Relaxed structures from a DFT study of one H2 molecule in amorphous Si2N2O

They can include metastable forms, forms that only their symmetry keeps from distorting, and reference structures, such as a clean host or a free molecule. Many lattices were held, and may come from another functional. Learned potentials proposed many of the starting structures, and made any amorphous part.

A cell of the film with one added H2 (2 H, 44 N, 22 O and 44 Si atoms), relaxed in r2SCAN+rVV10:
112
Lattice="11.2643 -0.0167 0.0338 -0.0167 10.9049 0.0564 0.0338 0.0564 10.6655" pbc="T T T"
N 0.903 2.76 0.242
Si 6.051 7.448 0.174
N 2.362 8.031 0.308
Si 0.922 8.961 0.333
Si 8.774 5.948 0.454
Si 0.383 1.105 0.571
O 1.65 5.37 0.564
N 7.078 6.246 0.848
N 3.447 3.299 0.986
N 6.501 10.709 0.967
Si 4.978 9.843 1.085
N 1.252 10.527 1.072
Si 1.821 3.859 1.154
Si 6.52 4.696 1.21
Si 1.849 6.79 1.353
O 5.325 8.264 1.401
O 5.677 2.275 1.622
N 0.33 7.699 1.611
O 10.626 1.078 1.854
N 9.626 5.675 1.915
O 7.655 3.941 2.031
Si 6.692 1.05 2.073
O 5.125 4.838 2.142
O 8.221 1.55 2.169
N 3.993 10.667 2.162
Si 4.474 3.108 2.287
Si 2.326 10.436 2.467
O 1.385 3.968 2.742
N 2.88 6.447 2.724
Si 10.469 6.946 2.751
Si 9.427 0.708 2.857
O 8.755 10.12 2.896
Si 8.8 4.573 2.968
Si 4.429 5.958 3.298
O 2.25 8.992 3.254
O 9.155 7.699 3.385
H 0.007 9.617 3.414
N 6.033 0.73 3.543
N 10.046 3.621 3.53
O 2.376 0.666 3.57
Si 4.158 0.695 3.662
N 4.128 2.522 3.787
Si 0.293 4.409 3.885
Si 3.001 7.748 3.911
N 4.725 7.485 4.005
Si 8.421 8.989 4.023
H 0.076 10.026 4.032
N 0.065 6.177 4.127
O 7.869 5.127 4.188
N 9.854 1.01 4.507
N 4.94 4.976 4.568
N 6.793 9.147 4.652
Si 10.146 2.631 4.918
Si 6.253 10.784 5
Si 4.696 3.387 5.13
Si 6.57 5.059 5.163
N 4.491 10.819 5.235
Si 5.759 7.951 5.314
N 0.369 3.442 5.364
N 2.367 7.305 5.441
N 9.254 9.403 5.397
Si 0.734 6.83 5.673
N 6.324 3.401 5.772
Si 9.147 0.128 5.878
N 6.731 6.622 5.941
N 7.43 0.661 6.059
N 9.044 2.817 6.16
O 3.628 3.214 6.319
Si 7.432 2.346 6.547
N 4.611 8.496 6.536
Si 3.772 10.083 6.573
O 0.881 5.583 6.719
N 0.121 8.105 6.713
Si 9.841 8.822 6.843
O 2.127 9.985 6.802
Si 3.391 7.293 6.859
Si 0.623 4.005 6.969
O 8.897 5.343 7.104
N 3.886 5.75 7.328
Si 7.738 6.493 7.345
N 10.044 10.534 7.37
Si 9.168 3.778 7.553
O 4.254 0.164 7.708
Si 3.3 4.081 7.654
N 8.652 7.936 7.788
Si 1.288 8.914 7.798
N 1.791 3.387 8.08
N 7.737 3.037 8.197
N 10.687 3.618 8.21
N 2.635 7.971 8.28
N 6.694 5.686 8.49
Si 4.959 5.703 8.699
O 6.553 0.177 8.969
N 4.305 4.109 8.982
Si 10.441 10.632 9.03
Si 4.916 0.188 9.146
Si 0.532 2.771 9.196
Si 7.269 4.245 9.294
N 0.41 9.376 9.287
Si 8.656 8.367 9.462
N 11.149 1.145 9.596
Si 3.548 8.216 9.738
O 4.506 1.573 9.87
N 4.739 6.953 9.865
N 9.052 10.036 9.88
N 7.08 8.579 10.025
O 8.668 4.712 10.094
N 4.342 9.757 10.119
Si 7.349 10.282 10.2
Si 4.602 3.117 10.29
O 9.46 7.246 10.324
N 6.16 3.87 10.515

A cell of the film with one added H2 (2 H, 44 N, 22 O and 44 Si atoms), relaxed in r2SCAN+rVV10:
112
Lattice="11.2643 -0.0167 0.0338 -0.0167 10.9049 0.0564 0.0338 0.0564 10.6655" pbc="T T T"
N 0.904 2.803 0.186
Si 6.065 7.443 0.159
N 2.384 8.054 0.312
Si 0.931 8.968 0.339
Si 8.793 5.945 0.42
O 1.685 5.406 0.492
Si 0.417 1.13 0.562
N 7.096 6.238 0.817
N 3.471 3.348 0.958
N 6.5 10.698 0.972
Si 1.831 3.903 1.095
Si 4.975 9.829 1.095
N 1.239 10.521 1.118
Si 6.542 4.687 1.181
Si 1.864 6.799 1.331
O 5.34 8.249 1.395
O 5.688 2.268 1.621
N 0.333 7.691 1.579
O 10.616 1.122 1.808
H 2.083 1.791 1.83
N 9.644 5.675 1.883
O 7.69 3.926 1.98
Si 6.695 1.04 2.076
O 5.16 4.834 2.128
O 8.219 1.542 2.195
N 3.973 10.624 2.195
Si 4.48 3.1 2.271
H 1.755 1.805 2.503
Si 2.31 10.371 2.537
O 1.377 4.061 2.682
N 2.896 6.436 2.699
Si 10.478 6.949 2.724
Si 9.454 0.71 2.836
Si 8.813 4.571 2.93
O 8.818 10.109 2.874
Si 4.446 5.955 3.272
O 2.139 8.914 3.267
O 9.151 7.681 3.354
N 6.04 0.702 3.543
N 10.065 3.633 3.499
Si 4.184 0.636 3.704
O 2.426 0.465 3.772
N 4.104 2.484 3.761
Si 0.3 4.443 3.855
Si 2.987 7.715 3.909
N 4.723 7.485 3.995
Si 8.461 8.984 4.005
O 7.863 5.115 4.141
N 0.069 6.199 4.116
N 9.924 1.006 4.476
N 4.938 4.957 4.54
N 6.838 9.13 4.653
Si 10.18 2.637 4.88
Si 6.306 10.77 5.005
Si 4.699 3.362 5.096
Si 6.574 5.04 5.128
N 0.405 3.45 5.317
Si 5.773 7.943 5.299
N 4.566 10.811 5.284
N 2.378 7.282 5.444
N 9.337 9.399 5.353
N 6.335 3.375 5.725
Si 0.739 6.832 5.671
Si 9.217 0.123 5.845
N 6.737 6.601 5.912
N 7.497 0.652 6.031
N 9.065 2.835 6.107
O 3.646 3.198 6.297
Si 7.464 2.341 6.505
N 4.632 8.479 6.536
Si 3.801 10.069 6.592
O 0.876 5.579 6.707
N 0.141 8.097 6.724
Si 9.866 8.82 6.826
O 2.154 9.968 6.802
Si 0.644 3.997 6.93
Si 3.404 7.283 6.856
O 8.917 5.353 7.077
N 3.901 5.74 7.309
Si 7.747 6.491 7.316
N 10.074 10.528 7.357
Si 9.186 3.785 7.508
Si 3.319 4.071 7.627
O 4.249 0.158 7.732
N 8.651 7.946 7.754
Si 1.307 8.909 7.801
N 1.809 3.382 8.044
N 7.757 3.04 8.152
N 10.702 3.6 8.159
N 2.651 7.959 8.28
N 6.708 5.684 8.466
Si 4.975 5.698 8.68
O 6.557 0.197 8.979
N 4.33 4.097 8.951
Si 10.462 10.631 9.023
Si 4.92 0.192 9.162
Si 0.544 2.772 9.155
Si 7.29 4.238 9.261
N 0.429 9.378 9.291
Si 8.658 8.373 9.432
N 11.185 1.141 9.58
Si 3.562 8.213 9.736
O 4.496 1.571 9.891
N 4.752 6.946 9.853
N 9.057 10.041 9.858
N 7.086 8.582 10.008
O 8.689 4.709 10.057
N 4.354 9.754 10.126
Si 7.354 10.283 10.197
Si 4.618 3.125 10.27
O 9.466 7.246 10.285
N 6.185 3.854 10.489

A cell of the film with one added H2 (2 H, 44 N, 22 O and 44 Si atoms), relaxed in r2SCAN+rVV10:
112
Lattice="11.2643 -0.0167 0.0338 -0.0167 10.9049 0.0564 0.0338 0.0564 10.6655" pbc="T T T"
Si 6.061 7.452 0.226
N 0.904 2.782 0.29
N 2.372 8.068 0.364
Si 0.919 8.984 0.386
Si 8.786 5.951 0.503
Si 0.358 1.137 0.631
O 1.676 5.391 0.609
N 7.092 6.257 0.903
N 3.456 3.3 1.03
N 6.509 10.71 1.034
Si 4.982 9.846 1.14
N 1.23 10.552 1.131
Si 1.833 3.877 1.198
Si 6.527 4.712 1.266
Si 1.854 6.815 1.397
O 5.331 8.267 1.451
O 5.687 2.292 1.675
N 0.331 7.715 1.651
O 10.639 1.127 1.937
N 9.64 5.683 1.963
Si 6.696 1.064 2.127
O 7.665 3.95 2.079
O 8.225 1.557 2.243
O 5.125 4.86 2.193
N 3.979 10.643 2.223
Si 4.481 3.125 2.337
Si 2.303 10.451 2.53
O 1.395 3.994 2.788
N 2.876 6.491 2.775
Si 10.478 6.96 2.798
Si 9.441 0.725 2.925
O 8.805 10.125 2.946
Si 8.809 4.585 3.017
Si 4.423 5.993 3.351
O 9.159 7.701 3.434
O 2.154 9.03 3.363
O 2.377 0.701 3.61
N 6.026 0.739 3.589
N 10.057 3.638 3.583
Si 4.157 0.703 3.708
N 4.135 2.537 3.836
Si 0.303 4.43 3.936
Si 2.981 7.789 3.967
N 4.714 7.524 4.055
Si 8.448 9.001 4.075
O 7.87 5.141 4.231
N 0.076 6.198 4.18
N 9.886 1.02 4.567
N 4.936 5.002 4.617
N 6.817 9.16 4.703
Si 10.162 2.647 4.971
Si 6.261 10.794 5.043
Si 4.694 3.409 5.178
Si 6.572 5.075 5.206
N 4.494 10.812 5.27
N 0.381 3.464 5.416
Si 5.767 7.969 5.361
N 9.3 9.416 5.436
N 2.375 7.322 5.502
Si 0.742 6.852 5.731
N 6.325 3.417 5.813
Si 9.167 0.141 5.928
N 6.735 6.636 5.984
N 7.443 0.675 6.095
N 9.049 2.836 6.202
O 3.629 3.229 6.37
Si 7.437 2.361 6.586
N 4.629 8.5 6.597
Si 3.808 10.09 6.63
O 0.883 5.605 6.776
N 0.14 8.13 6.776
Si 3.4 7.304 6.916
Si 9.856 8.84 6.898
O 2.167 10.016 6.886
Si 0.625 4.027 7.021
O 8.898 5.361 7.145
N 3.888 5.76 7.383
Si 7.74 6.51 7.389
N 10.041 10.55 7.433
Si 9.166 3.797 7.595
O 4.376 0.171 7.727
Si 3.299 4.092 7.709
N 8.658 7.952 7.833
Si 1.305 8.937 7.859
N 1.786 3.402 8.134
N 7.736 3.055 8.238
N 10.684 3.643 8.256
N 2.645 7.982 8.338
N 6.699 5.703 8.538
H 2.339 0.791 8.755
Si 4.963 5.712 8.753
O 6.618 0.187 9.038
N 4.309 4.115 9.033
Si 10.434 10.651 9.095
Si 4.982 0.195 9.192
Si 0.513 2.792 9.252
Si 7.275 4.26 9.341
N 0.42 9.408 9.341
H 2.341 0.581 9.466
Si 8.668 8.367 9.512
N 11.071 1.189 9.675
Si 3.561 8.234 9.792
O 4.593 1.584 9.919
N 4.744 6.962 9.921
N 9.073 10.025 9.957
O 8.675 4.717 10.141
N 7.096 8.581 10.084
N 4.371 9.772 10.16
Si 4.622 3.126 10.34
Si 7.376 10.278 10.278
O 9.475 7.24 10.362
N 6.168 3.894 10.567

A cell of the film with one added H2 (2 H, 44 N, 22 O and 44 Si atoms), relaxed in r2SCAN+rVV10:
112
Lattice="10.8818 0.0427 0.0285 0.0427 10.5321 -0.1121 0.0285 -0.1121 10.9284" pbc="T T T"
Si 2.837 0.146 0.098
Si 0.702 2.416 0.304
N 9.23 5.298 0.275
Si 7.183 0.106 0.637
Si 8.875 3.576 0.578
Si 2.26 5.05 0.652
Si 5.19 6.101 0.757
H 4.751 2.135 1.255
H 4.479 2.83 1.251
N 6.85 6.478 1.305
N 4.696 7.68 1.337
N 3.875 5.106 1.371
O 6.75 9.428 1.439
Si 8.548 6.316 1.54
N 9.356 7.919 1.508
N 3.501 10.5 1.538
O 7.263 1.402 1.568
N 1.874 7.974 1.6
Si 3.429 8.731 1.81
N 0.862 2.489 1.923
O 1.26 5.423 1.888
Si 6.264 7.971 1.943
N 8.96 3.068 2.293
Si 1.435 6.793 2.742
Si 7.744 2.023 2.978
Si 10.569 2.907 3.01
O 0.081 9.727 2.964
Si 3.776 5.258 3.124
O 8.778 5.786 3.101
Si 10.035 8.443 3.058
Si 3.39 0.247 3.372
N 3.69 9.114 3.491
N 6.59 8 3.605
N 2.827 6.587 3.693
N 0.039 7.08 3.691
N 2.93 3.993 3.846
N 5.344 5.417 3.75
O 1.95 0.719 3.889
N 7.252 0.507 3.963
O 10.336 1.635 4.095
N 6.727 2.89 4.074
N 10.877 4.276 4.093
Si 0.433 0.304 4.219
Si 9.97 5.732 4.248
O 8.951 8.872 4.179
Si 7.424 9.373 4.245
N 4.368 1.34 4.32
Si 3.428 7.882 4.602
Si 6.051 1.446 4.746
Si 6.042 6.734 4.677
Si 6.051 4.273 4.82
Si 3.542 2.791 4.888
Si 1.501 4.246 4.887
N 6.912 5.544 5.615
N 4.793 7.429 5.561
N 2.043 2.848 5.721
O 6.84 9.304 5.745
N 0.471 10.292 5.773
N 4.867 3.473 5.874
O 1.281 5.481 5.998
N 9.539 5.861 6.012
N 2.653 8.432 6
O 9.178 1.217 6.456
O 8.034 3.493 6.528
N 6.333 1.313 6.621
Si 8.135 5.13 6.73
Si 1.282 9.057 6.689
Si 0.084 6.159 6.917
Si 4.092 8.179 6.898
Si 6.362 10.09 7.046
Si 10.617 0.824 7.105
Si 7.968 2.024 7.124
O 0.332 7.771 7.074
Si 5.051 2.543 7.303
Si 2.077 2.699 7.377
N 4.733 9.72 7.409
N 3.537 1.752 7.589
O 0.632 2.013 7.702
O 6.539 7.168 7.897
O 2.204 4.149 8.112
N 1.955 9.881 8.107
N 7.587 9.651 8.163
Si 3.467 0.165 8.29
O 3.946 7.261 8.253
N 10.254 -0.038 8.547
N 8.016 5.112 8.518
N 10.772 5.544 8.598
N 5.838 3.127 8.699
N 8.084 1.667 8.769
Si 7.394 8.157 8.929
Si 5.327 7.041 9.048
Si 8.68 0.1 9.108
Si 1.355 4.884 9.31
Si 0.759 10.096 9.388
Si 6.665 4.493 9.464
Si 9.273 5.799 9.52
N 8.773 7.476 9.691
O 3.853 0.505 9.834
Si 6.78 2.116 9.775
O 6.035 8.268 9.908
N 5.46 5.63 9.982
N 2.037 6.165 10.31
N 0.309 8.644 10.282
O 6.291 0.701 10.402
O 2.868 8.912 10.515
N 1.328 0.74 10.612
N 1.552 3.732 10.594
N 8.699 10.043 10.64
O 10.024 2.563 10.713
N 7.304 3.437 10.736
Si 1.693 7.778 10.825
Si 9.565 8.526 10.851

A cell of the film with one added H2 (2 H, 44 N, 22 O and 44 Si atoms), relaxed in r2SCAN+rVV10:
112
Lattice="10.8818 0.0427 0.0285 0.0427 10.5321 -0.1121 0.0285 -0.1121 10.9284" pbc="T T T"
Si 2.836 0.145 0.103
Si 0.7 2.412 0.306
N 9.229 5.298 0.276
Si 7.17 0.106 0.636
Si 8.873 3.576 0.574
Si 2.269 5.037 0.656
Si 5.194 6.091 0.768
N 6.852 6.476 1.315
N 4.695 7.672 1.341
N 3.888 5.08 1.374
O 6.748 9.429 1.449
Si 8.55 6.314 1.543
N 9.358 7.916 1.51
N 3.507 10.503 1.54
O 7.239 1.407 1.564
N 1.873 7.969 1.605
Si 3.43 8.728 1.807
N 0.867 2.483 1.925
O 1.272 5.415 1.892
Si 6.263 7.969 1.949
N 8.966 3.056 2.284
Si 1.439 6.788 2.747
Si 7.751 2.012 2.969
Si 10.573 2.902 3.009
O 0.085 9.723 2.967
Si 3.777 5.249 3.125
O 8.781 5.779 3.104
Si 10.038 8.44 3.059
Si 3.393 0.236 3.371
N 3.688 9.103 3.491
N 6.583 8 3.613
N 2.829 6.579 3.701
N 0.041 7.075 3.693
N 2.931 3.986 3.846
N 5.342 5.42 3.757
O 1.955 0.713 3.894
N 7.255 0.509 3.966
O 10.341 1.632 4.096
N 6.744 2.893 4.053
N 10.879 4.271 4.095
Si 0.437 0.3 4.222
Si 9.972 5.727 4.25
O 8.949 8.868 4.175
Si 7.424 9.375 4.246
N 4.374 1.329 4.301
Si 3.428 7.877 4.61
Si 6.052 1.463 4.744
Si 6.037 6.736 4.689
Si 6.065 4.265 4.802
Si 3.543 2.771 4.873
Si 1.505 4.242 4.888
N 6.904 5.538 5.623
N 4.79 7.428 5.584
N 2.052 2.845 5.722
N 4.898 3.409 5.829
O 6.85 9.299 5.75
N 0.472 10.29 5.777
O 1.282 5.476 6.002
N 9.539 5.861 6.013
N 2.655 8.439 6.004
O 9.185 1.216 6.458
O 8.044 3.494 6.528
N 6.35 1.312 6.621
Si 8.136 5.13 6.732
Si 1.284 9.058 6.694
Si 0.084 6.157 6.919
Si 4.093 8.21 6.912
Si 6.374 10.096 7.044
Si 10.62 0.821 7.109
Si 7.978 2.025 7.126
O 0.337 7.768 7.078
H 4.771 5.305 7.206
Si 5.063 2.53 7.293
Si 2.079 2.698 7.378
N 4.741 9.753 7.395
N 3.542 1.761 7.594
O 0.635 2.011 7.703
H 4.263 5.166 7.728
O 6.517 7.188 7.912
O 2.189 4.147 8.117
N 1.959 9.887 8.11
N 7.593 9.656 8.166
Si 3.471 0.176 8.294
O 3.925 7.388 8.324
N 8.006 5.122 8.517
N 10.257 -0.039 8.552
N 10.766 5.544 8.601
N 5.839 3.127 8.693
N 8.092 1.673 8.773
Si 7.395 8.165 8.936
Si 8.682 0.104 9.114
Si 5.315 7.076 9.077
Si 1.343 4.882 9.32
Si 0.761 10.094 9.391
Si 6.651 4.503 9.46
Si 9.267 5.802 9.521
N 8.774 7.478 9.693
O 3.851 0.508 9.841
Si 6.782 2.121 9.771
O 6.055 8.286 9.935
N 5.455 5.648 9.992
N 2.038 6.159 10.316
N 0.309 8.642 10.285
O 6.288 0.706 10.395
O 2.867 8.911 10.53
N 1.327 0.737 10.617
N 1.55 3.726 10.597
N 8.695 10.044 10.647
O 10.024 2.563 10.709
N 7.297 3.444 10.734
Si 1.692 7.773 10.831
Si 9.564 8.527 10.855

A cell of the film with one added H2 (2 H, 44 N, 22 O and 44 Si atoms), relaxed in r2SCAN+rVV10:
112
Lattice="10.8818 0.0427 0.0285 0.0427 10.5321 -0.1121 0.0285 -0.1121 10.9284" pbc="T T T"
Si 2.806 0.137 0.1
Si 0.641 2.415 0.35
N 9.197 5.292 0.278
Si 7.152 0.108 0.63
Si 8.832 3.574 0.586
Si 2.225 5.058 0.672
Si 5.162 6.088 0.762
N 6.825 6.473 1.305
N 4.67 7.673 1.335
N 3.851 5.084 1.375
O 6.723 9.426 1.43
Si 8.525 6.315 1.544
N 9.334 7.918 1.507
N 3.491 10.511 1.533
O 7.23 1.408 1.557
N 1.853 7.99 1.607
Si 3.416 8.737 1.815
O 1.235 5.439 1.91
Si 6.241 7.967 1.936
N 0.834 2.496 1.958
N 8.931 3.07 2.301
Si 1.419 6.812 2.756
Si 7.719 2.017 2.971
Si 10.536 2.919 3.038
O 0.051 9.74 2.952
Si 3.753 5.255 3.129
O 8.764 5.793 3.106
Si 10.014 8.45 3.054
Si 3.373 0.26 3.368
N 3.679 9.126 3.492
N 6.569 7.999 3.597
N 5.327 5.418 3.742
N 2.818 6.6 3.692
N 10.903 7.138 3.729
N 7.224 0.503 3.947
O 1.93 0.721 3.887
N 2.903 4.001 3.86
O 10.312 1.64 4.114
N 6.714 2.889 4.067
N 10.851 4.284 4.115
Si 0.412 0.307 4.214
O 8.928 8.876 4.173
Si 7.402 9.373 4.236
N 4.35 1.357 4.303
Si 9.952 5.746 4.259
Si 3.418 7.892 4.602
Si 6.029 1.448 4.733
Si 6.027 6.732 4.671
Si 6.041 4.274 4.807
Si 3.524 2.8 4.904
Si 1.48 4.251 4.91
N 6.902 5.542 5.605
N 4.78 7.426 5.559
O 6.827 9.297 5.739
N 2.039 2.87 5.751
N 0.45 10.282 5.763
N 4.867 3.482 5.861
O 1.258 5.502 6.002
N 9.518 5.878 6.021
N 2.643 8.439 6.004
O 9.133 1.174 6.443
O 8.037 3.489 6.524
N 6.326 1.307 6.605
Si 8.118 5.129 6.728
Si 1.269 9.064 6.688
Si 0.063 6.172 6.926
Si 4.081 8.166 6.9
Si 6.353 10.083 7.038
Si 10.584 0.816 7.085
Si 7.952 2.017 7.112
O 0.321 7.781 7.088
Si 5.054 2.527 7.268
Si 2.068 2.686 7.416
N 4.733 9.698 7.418
N 3.565 1.706 7.476
O 0.566 2.039 7.633
O 6.512 7.162 7.9
O 2.175 4.179 8.113
N 1.936 9.903 8.106
N 7.569 9.645 8.162
Si 3.468 0.159 8.264
O 3.92 7.249 8.253
N 10.236 -0.034 8.543
N 7.987 5.107 8.517
N 10.741 5.558 8.606
N 5.808 3.118 8.686
N 8.061 1.664 8.761
Si 7.365 8.154 8.93
Si 8.66 0.099 9.103
Si 5.3 7.034 9.052
H 2.01 1.928 9.253
H 2.496 2.489 9.319
Si 1.318 4.901 9.322
Si 0.729 10.085 9.392
Si 6.633 4.487 9.457
Si 9.239 5.797 9.523
N 8.74 7.472 9.695
O 3.8 0.523 9.821
Si 6.753 2.111 9.762
O 6.005 8.264 9.908
N 5.431 5.622 9.984
N 2.016 6.17 10.324
N 0.281 8.632 10.277
O 6.256 0.7 10.393
O 2.842 8.913 10.508
N 1.465 3.76 10.633
N 8.673 10.043 10.637
N 1.268 0.712 10.667
O 9.977 2.542 10.735
N 7.266 3.431 10.732
Si 1.669 7.78 10.833
Si 9.536 8.524 10.85

A cell of the film with one added H2 (2 H, 44 N, 22 O and 44 Si atoms), relaxed in r2SCAN+rVV10:
112
Lattice="10.8818 0.0427 0.0285 0.0427 10.5321 -0.1121 0.0285 -0.1121 10.9284" pbc="T T T"
Si 1.697 7.87 -0.077
Si 9.564 8.63 -0.049
Si 2.866 0.132 0.117
Si 0.737 2.397 0.32
N 9.265 5.284 0.294
Si 8.907 3.561 0.599
Si 7.2 0.098 0.662
Si 2.305 5.02 0.675
Si 5.223 6.072 0.777
N 6.883 6.459 1.323
N 3.923 5.057 1.39
N 4.724 7.653 1.355
N 9.388 7.903 1.533
O 6.772 9.412 1.456
O 7.271 1.397 1.592
Si 8.582 6.299 1.562
N 1.904 7.962 1.625
N 3.541 10.499 1.554
Si 3.464 8.72 1.818
N 0.902 2.473 1.938
O 1.304 5.402 1.907
Si 6.293 7.952 1.956
N 8.999 3.046 2.309
Si 1.474 6.773 2.762
Si 7.782 2.007 2.995
Si 10.611 2.887 3.027
O 0.116 9.705 2.981
Si 3.817 5.233 3.14
O 8.815 5.763 3.122
Si 10.072 8.42 3.081
Si 3.429 0.234 3.388
N 3.729 9.1 3.501
N 6.625 7.986 3.616
N 2.869 6.567 3.706
N 0.076 7.055 3.712
N 5.384 5.398 3.766
O 1.988 0.699 3.911
N 2.966 3.977 3.867
N 7.297 0.49 3.982
O 10.374 1.612 4.105
N 6.767 2.875 4.09
N 0.035 4.21 4.087
Si 0.47 0.282 4.234
O 8.988 8.847 4.203
N 4.409 1.328 4.333
Si 10.007 5.706 4.27
Si 7.462 9.354 4.26
Si 3.468 7.867 4.61
Si 6.077 6.721 4.687
Si 6.092 1.43 4.761
Si 6.098 4.259 4.84
Si 3.585 2.778 4.908
Si 1.542 4.232 4.912
N 6.95 5.545 5.626
N 4.83 7.414 5.573
N 2.089 2.838 5.746
O 6.877 9.282 5.76
N 0.499 10.262 5.784
N 4.912 3.457 5.891
O 1.315 5.468 6.022
N 9.576 5.823 6.041
N 2.689 8.412 6.009
O 9.259 1.271 6.489
N 6.378 1.287 6.632
O 7.969 3.487 6.555
Si 1.321 9.036 6.698
Si 8.154 5.122 6.754
Si 0.12 6.154 6.939
Si 4.125 8.156 6.911
Si 10.675 0.791 7.129
Si 8.003 2.013 7.146
O 0.351 7.766 7.068
Si 6.396 10.066 7.06
Si 5.109 2.523 7.314
Si 2.156 2.671 7.4
N 4.769 9.694 7.426
N 3.606 1.727 7.6
O 0.792 1.876 7.746
O 6.561 7.148 7.918
H 10.03 3.454 7.955
O 2.225 4.126 8.131
N 1.994 9.841 8.127
N 7.616 9.623 8.181
Si 3.503 0.14 8.304
O 3.971 7.235 8.264
N 8.049 5.117 8.542
N 10.321 10.473 8.457
H 9.768 3.118 8.557
N 10.827 5.599 8.639
N 5.869 3.116 8.719
N 8.081 1.623 8.788
Si 7.413 8.136 8.953
Si 8.703 0.071 9.13
Si 5.348 7.019 9.068
Si 1.396 4.883 9.334
Si 0.791 10.072 9.404
Si 6.702 4.479 9.482
Si 9.31 5.806 9.544
N 8.794 7.471 9.722
O 3.875 0.491 9.849
Si 6.795 2.096 9.798
O 6.051 8.249 9.926
N 5.491 5.609 10.001
N 2.092 6.148 10.34
N 0.339 8.624 10.305
O 6.298 0.689 10.433
O 2.904 8.894 10.549
N 1.355 0.717 10.632
N 1.579 3.717 10.609
O 10.054 2.54 10.735
N 8.722 10.034 10.668
N 7.34 3.418 10.752

A cell of the film with one added H2 (2 H, 44 N, 22 O and 44 Si atoms), relaxed in r2SCAN+rVV10:
112
Lattice="10.9159 -0.0544 0.1311 -0.0544 10.9652 0.2415 0.1311 0.2415 10.8042" pbc="T T T"
O 2.269 2.845 0.101
N 1.862 0.173 0.304
N 1.964 6.482 0.436
O 4.128 9.867 0.539
Si 0.445 7.114 0.773
O 7.088 1.914 0.947
N 9.025 4.028 0.93
Si 3.507 6.012 0.9
O 7.635 10.492 0.957
Si 6.315 3.321 1.07
Si 10.095 2.67 1.21
N 0.646 8.797 1.206
N 4.668 2.951 1.296
N 4.436 7.415 1.322
Si 3.123 10.661 1.507
O 7.617 6.35 1.67
Si 8.691 7.565 1.66
Si 7.816 0.755 1.753
N 10.133 6.495 1.865
O 0.386 3.208 2.025
N 9.398 1.356 2.127
O 3.474 5.085 2.169
Si 8.298 4.966 2.284
N 3.831 0.683 2.477
N 6.819 4.115 2.554
Si 4.014 2.364 2.788
Si 3.933 7.976 2.86
Si 0.959 9.075 2.879
N 2.716 9.404 2.895
N 8.35 8.567 3.059
N 7.067 0.144 3.15
N 5.142 9.069 3.412
Si 1.077 3.308 3.506
Si 10.73 6.041 3.491
Si 10.179 0.802 3.573
N 2.752 3.181 3.557
Si 6.844 9.395 3.583
Si 3.02 5.115 3.738
N 10.748 10.145 3.73
N 1.115 5.056 3.792
N 9.152 5.306 3.825
O 3.161 6.891 3.758
N 0.183 7.769 3.775
O 5.276 2.457 3.89
Si 4.048 10.395 3.856
Si 5.956 3.985 4.048
Si 9.743 8.759 4.128
N 0.215 2.033 4.364
N 4.633 4.916 4.639
Si 7.461 0.29 4.846
N 9.086 0.66 4.902
O 7.236 6.823 5.118
N 7.144 4.111 5.307
Si 8.188 5.482 5.262
N 7.04 9.572 5.288
N 4.153 11.005 5.418
H 2.833 8.233 5.479
O 9.257 8.27 5.681
H 2.315 8.693 5.759
N 6.703 1.426 5.861
Si 10.14 1.563 5.905
Si 4.963 1.436 5.997
O 2.715 5.209 6.148
Si 7.337 8.138 6.091
Si 4.247 4.565 6.285
Si 7.531 2.843 6.394
N 4.136 2.865 6.556
N 9.276 2.895 6.575
O 0.642 7.019 6.6
N 9.207 5.734 6.681
Si 9.983 7.321 6.885
Si 3.823 10.34 7.022
N 10.692 0.419 7.086
Si 1.567 5.775 7.131
O 4.665 9.024 7.33
O 2.21 10.341 7.283
O 0.534 4.535 7.413
Si 9.829 4.273 7.476
N 4.57 0.678 7.57
N 7.078 7.879 7.648
O 6.925 3.189 7.85
N 5 5.14 7.796
Si 1.252 0.36 7.857
Si 3.755 2.056 8.103
N 9.738 8.455 8.158
N 2.486 6.406 8.414
Si 5.802 8.5 8.446
Si 9.909 10.198 8.445
N 2.082 1.695 8.584
Si 5.879 3.928 8.824
Si 4.129 6.097 8.92
O 9.33 3.986 8.989
O 8.503 10.633 9.131
N 4.586 2.882 9.328
N 4.72 7.594 9.446
N 0.313 10.536 9.383
Si 1.835 7.373 9.624
O 8.61 6.26 9.689
Si 9.488 7.611 9.656
O 2.309 8.952 9.775
N 0.164 7.303 9.914
N 6.263 9.372 9.924
Si 8.487 4.711 10.171
Si 1.545 1.888 10.256
N 6.807 4.293 10.281
N 4.109 5.254 10.413
Si 7.793 9.879 10.407
Si 1.268 9.935 10.636
O 10.91 2.275 10.654
Si 3.911 3.596 10.722
Si 4.926 8.691 10.787
N 8.839 8.581 10.917
